Relaxed structures from a DFT study of these cases:
- MoCl5 adsorbed on a full inhibitor layer of butanethiol (bound by BuSH + OH* → C4H9S* + H2O; 5.7 per nm²) on wurtzite CoO(0001) with 5.7 bridging OH per nm² (a model of cobalt's native oxide)
- the reaction [C4H9S]* + MoCl5 → Cl* + [C4H9S]MoCl4 at a full inhibitor layer of butanethiol (bound by BuSH + OH* → C4H9S* + H2O; 5.7 per nm²) on wurtzite CoO(0001) with 5.7 bridging OH per nm² (a model of cobalt's native oxide)
- the reaction MoCl5 → MoCl4* + Cl* at a full inhibitor layer of butanethiol (bound by BuSH + OH* → C4H9S* + H2O; 5.7 per nm²) on wurtzite CoO(0001) with 5.7 bridging OH per nm² (a model of cobalt's native oxide)
- MoCl5 adsorbed on a full inhibitor layer of butanethiol (bound by BuSH + OH* → C4H9S* + H2O; 5.7 per nm²), less one molecule per cell, on wurtzite CoO(0001) with 5.7 bridging OH per nm² (a model of cobalt's native oxide)
- the reaction [C4H9S]* + MoCl5 → Cl* + [C4H9S]MoCl4 at a full inhibitor layer of butanethiol (bound by BuSH + OH* → C4H9S* + H2O; 5.7 per nm²), less one molecule per cell, on wurtzite CoO(0001) with 5.7 bridging OH per nm² (a model of cobalt's native oxide)

They can include metastable forms and reference structures, such as a clean host or a free molecule. Learned potentials proposed many of the starting structures, and made any amorphous part.

A slab (C28Cl5Co48H72MoO49S7, net moment 3 μB), relaxed in r2SCAN+rVV10 with the first 40 atoms held:
210
Lattice="12.7368 0 0 -6.3684 11.0304 0 0 0 30" pbc="T T F"
H 1.754 0.906 6
H 8.122 0.905 6.001
H 0.161 3.662 6
H 6.529 3.664 6.001
H -1.429 6.42 6.001
H 4.937 6.42 6
H -3.023 9.176 6.001
H 3.343 9.177 6.001
O 1.616 0.841 6.953
O 7.983 0.842 6.953
O 4.662 0.851 7.036
O 11.029 0.853 7.035
O 0.023 3.599 6.952
O 3.07 3.609 7.035
O 6.391 3.6 6.953
O 9.437 3.61 7.036
O -1.568 6.356 6.953
O 1.477 6.366 7.035
O 4.799 6.357 6.953
O 7.845 6.368 7.035
O -3.161 9.113 6.953
O -0.115 9.124 7.035
O 3.206 9.114 6.953
O 6.253 9.125 7.036
Co -0.131 1.685 7.573
Co 6.237 1.686 7.574
Co -1.722 4.443 7.574
Co 4.645 4.444 7.575
Co -3.314 7.199 7.574
Co 3.053 7.201 7.575
Co -4.906 9.958 7.574
Co 1.461 9.959 7.574
Co 3.227 1.888 7.74
Co 9.595 1.89 7.74
Co 1.635 4.645 7.739
Co 8.002 4.647 7.74
Co 0.044 7.403 7.741
Co 6.411 7.405 7.74
Co -1.549 10.16 7.74
Co 4.818 10.162 7.739
O -1.639 4.535 9.534
O -3.281 7.284 9.532
O 3.133 7.35 9.524
O 1.582 10.101 9.52
O -4.786 10.179 9.517
O -0.03 1.843 9.551
O 6.292 1.796 9.555
O 4.754 4.635 9.556
O 3.176 1.835 9.691
O 9.546 1.813 9.703
O 1.592 4.596 9.678
O 7.921 4.561 9.676
O -0.141 7.339 9.651
O 6.238 7.324 9.671
O -1.703 10.125 9.661
O 4.726 10.094 9.663
Co 7.891 0.896 10.203
Co 6.301 3.64 10.239
Co -0.043 3.682 10.246
Co 1.516 6.482 10.214
Co -3.28 9.128 10.195
Co -0.072 9.226 10.187
Co 3.126 9.155 10.23
Co 6.379 9.199 10.181
Co 11.166 0.896 10.316
Co 1.553 0.953 10.29
Co 3.202 3.68 10.311
Co 9.52 3.683 10.345
Co -1.713 6.35 10.251
Co 7.849 6.415 10.289
Co 4.73 0.9 10.425
Co 4.641 6.437 10.369
O 1.435 6.623 12.128
O -3.209 8.91 12.107
O 3.247 9.137 12.139
O -0.024 9.311 12.083
O 6.512 9.284 12.087
O 7.987 0.873 12.173
O 6.407 3.595 12.183
O 0.142 3.752 12.174
O -1.648 6.188 12.169
O 7.633 6.428 12.22
O 11.166 0.766 12.303
O 1.613 1.029 12.256
O 3.246 3.681 12.269
O 9.466 3.672 12.299
O 4.528 6.5 12.335
O 4.662 0.829 12.375
Co 9.601 1.817 12.658
Co -3.332 7.105 12.748
Co -0.213 7.41 12.732
Co -4.604 10.134 12.718
Co 1.593 10.054 12.733
Co 6.322 1.752 12.765
Co 4.86 4.625 12.787
Co 1.668 4.782 12.756
Co -0.008 1.873 12.869
Co 6.143 7.496 12.918
Co 4.854 9.939 12.927
Co -1.544 4.388 13.108
Co 7.919 4.686 13.124
Co -1.692 9.881 13.102
Co 3.171 1.921 13.175
Co 2.901 7.506 13.222
O -1.123 8.277 14.178
S -3.184 5.673 14.572
S -3.364 10.659 14.568
S -0.768 2.848 14.73
S 2.575 5.671 14.657
H -1.766 7.758 14.679
S 5.771 8.838 14.728
S 2.158 9.246 14.709
Cl 6.09 4.983 14.792
Cl 6.727 1.476 14.975
H 10.656 0.888 15.282
S 3.599 2.742 15.457
H 0.492 6.533 15.527
H -4.289 8.756 15.678
H 0.069 9.901 15.687
C 10.854 1.841 15.788
H 9.91 2.381 15.898
C 1.256 5.849 15.911
H 1.536 1.749 16.042
H 0.792 4.861 15.979
C -3.91 9.713 16.038
H 4.589 7.233 16.083
C 0.914 9.321 16.054
H 0.556 8.31 16.24
C 4.925 8.259 16.246
C 9.129 6.003 16.329
H 4.046 8.893 16.349
H -3.65 7.085 16.447
H -4.779 10.264 16.404
Mo 5.669 3.153 16.531
H 8.137 5.593 16.508
C 2.419 1.989 16.635
H 2.902 1.067 16.949
H -2.161 8.769 16.897
H -0.283 1.063 16.983
C 11.513 1.601 17.141
H 10.221 4.322 17.067
H -1.603 5.82 17.091
C -2.874 9.568 17.14
H 1.728 11.002 17.102
C 1.84 6.274 17.245
H 2.245 7.288 17.173
H -2.279 10.482 17.218
C -2.593 5.391 17.275
C 1.519 9.946 17.296
Cl 7.88 3.12 17.376
H 6.608 7.609 17.414
H 2.694 5.63 17.467
C 5.811 8.359 17.474
H 6.298 9.34 17.508
H 2.475 9.468 17.532
H -0.961 2.568 17.587
H 1.25 3.491 17.626
H 4.053 10.867 17.65
C 2.098 2.841 17.853
Cl 5.156 4.921 17.942
C 10.627 0.813 18.096
H 2.942 3.485 18.106
H 9.661 1.317 18.185
Cl 5.147 1.607 18.199
H -0.002 6.861 18.219
H -0.369 10.252 18.251
H 0.418 5.18 18.416
C 0.845 6.186 18.394
H -4.11 8.347 18.424
C -3.561 9.293 18.478
C 0.597 9.817 18.499
H -4.323 10.066 18.635
C -3.018 5.599 18.732
H 4.364 7.281 18.65
H 0.422 8.76 18.706
H 0.96 1.288 18.818
H 8.632 5.482 18.8
C 5.008 8.156 18.758
H 4.341 9.013 18.902
H -2.792 6.625 19.036
C 1.78 1.966 19.061
H 2.653 1.341 19.268
H 12.134 0.008 19.444
H 10.107 3.591 19.424
C 11.235 0.628 19.478
H -1.821 8.544 19.55
H 7.681 0.535 19.554
C -2.358 4.616 19.687
H -1.27 4.698 19.655
C 1.5 6.494 19.733
H 1.912 7.506 19.747
C -2.618 9.282 19.671
C 1.159 10.499 19.736
H -2.142 10.256 19.802
H 11.509 1.589 19.921
H 2.325 5.802 19.922
H 6.527 7.093 19.87
C 5.901 7.982 19.977
H 2.119 10.059 20.024
H 0.57 3.426 20.123
H 6.563 8.842 20.111
H 10.528 0.143 20.153
C 1.434 2.779 20.298
H 2.273 3.415 20.588
H 0.79 6.408 20.558
H -3.158 9.042 20.59
H 0.48 10.4 20.585
H -2.673 4.79 20.717
H 5.313 7.869 20.889
H 1.196 2.132 21.144
